Relaxed point defects in Pb2WO5 (C2/m)

Each is one defect in a periodic cell, named by the atoms that it adds and removes. Nearby atoms may have rearranged, and its site needn't be the most stable one. Unless it was free, the lattice is the bulk crystal's, which may come from another functional.

One O vacancy (O59Pb24W12), relaxed in r2SCAN+rVV10:
95
Lattice="-4.0857 8.6837 -6.6182 -4.0857 -8.6837 -6.6182 -22.3348 0 -13.1888" pbc="T T T"
O -26.35 -2.867 -22.474
O -26.346 2.913 -22.455
Pb -25.807 0.011 -21.508
O -23.714 -1.491 -21.201
O -23.708 1.474 -21.208
Pb -20.927 0.003 -20.615
Pb -24.847 -2.877 -18.983
Pb -24.839 2.914 -19.007
O -22.04 -4.362 -18.431
O -22.05 -1.423 -18.393
O -22.042 1.413 -18.447
O -22.028 4.376 -18.436
Pb -19.929 -2.898 -18.124
Pb -19.955 2.896 -18.121
O -24.473 0.011 -17.761
O -24.483 -5.732 -17.71
O -24.48 5.725 -17.735
W -22.709 -5.767 -17.577
W -22.705 0.011 -17.582
W -22.708 5.786 -17.597
O -19.379 -0.026 -17.191
O -15.184 -2.904 -15.87
O -15.195 2.881 -15.861
O -22.287 0.032 -15.832
W -18.974 -5.79 -15.436
W -18.938 -0.022 -15.449
W -18.997 5.763 -15.424
O -17.204 -5.788 -15.272
O -17.168 -0.083 -15.294
O -17.227 5.728 -15.251
Pb -21.734 -2.884 -14.901
Pb -14.628 -0.013 -14.908
Pb -21.722 2.827 -14.804
O -19.633 -4.365 -14.607
O -12.495 -1.467 -14.591
O -19.65 -1.404 -14.595
O -19.538 1.439 -14.642
O -12.505 1.484 -14.624
O -19.678 4.345 -14.597
Pb -16.834 -2.906 -14.02
Pb -9.69 0.1 -13.984
Pb -16.837 2.896 -14.007
O -15.253 -7.218 -13.213
O -15.253 -4.373 -13.213
O -15.253 -1.441 -13.213
O -15.253 1.416 -13.213
O -15.253 4.36 -13.213
O -15.253 7.208 -13.213
Pb -13.672 -2.906 -12.406
Pb -20.816 0.1 -12.441
Pb -13.669 2.896 -12.419
O -10.873 -4.365 -11.818
O -18.011 -1.467 -11.835
O -10.856 -1.404 -11.831
O -10.968 1.439 -11.783
O -18.001 1.484 -11.801
O -10.828 4.345 -11.828
Pb -8.784 2.827 -11.621
Pb -8.772 -2.884 -11.524
Pb -15.879 -0.013 -11.517
O -13.302 -5.788 -11.153
O -13.279 5.728 -11.174
O -13.338 -0.083 -11.131
W -11.532 -5.79 -10.99
W -11.568 -0.022 -10.976
W -11.509 5.763 -11.001
O -15.322 -2.904 -10.556
O -8.219 0.032 -10.593
O -15.311 2.881 -10.564
O -11.127 -0.026 -9.234
W -7.797 -5.767 -8.848
W -7.801 0.011 -8.843
W -7.798 5.786 -8.828
O -6.023 -5.732 -8.716
O -6.033 0.011 -8.664
O -6.027 5.725 -8.69
Pb -10.577 -2.898 -8.301
Pb -10.551 2.896 -8.304
O -8.466 -4.362 -7.995
O -8.456 -1.423 -8.033
O -8.464 1.413 -7.978
O -8.478 4.376 -7.989
Pb -5.659 -2.877 -7.442
Pb -5.667 2.914 -7.418
O -4.086 -4.337 -6.618
O -4.086 -1.415 -6.618
O -4.086 1.444 -6.618
O -4.086 4.388 -6.618
O -4.086 7.249 -6.618
Pb -9.58 0.003 -5.811
O -6.793 -1.491 -5.224
O -6.798 1.474 -5.217
Pb -4.699 0.011 -4.917
O -4.156 -2.867 -3.951
O -4.16 2.913 -3.97
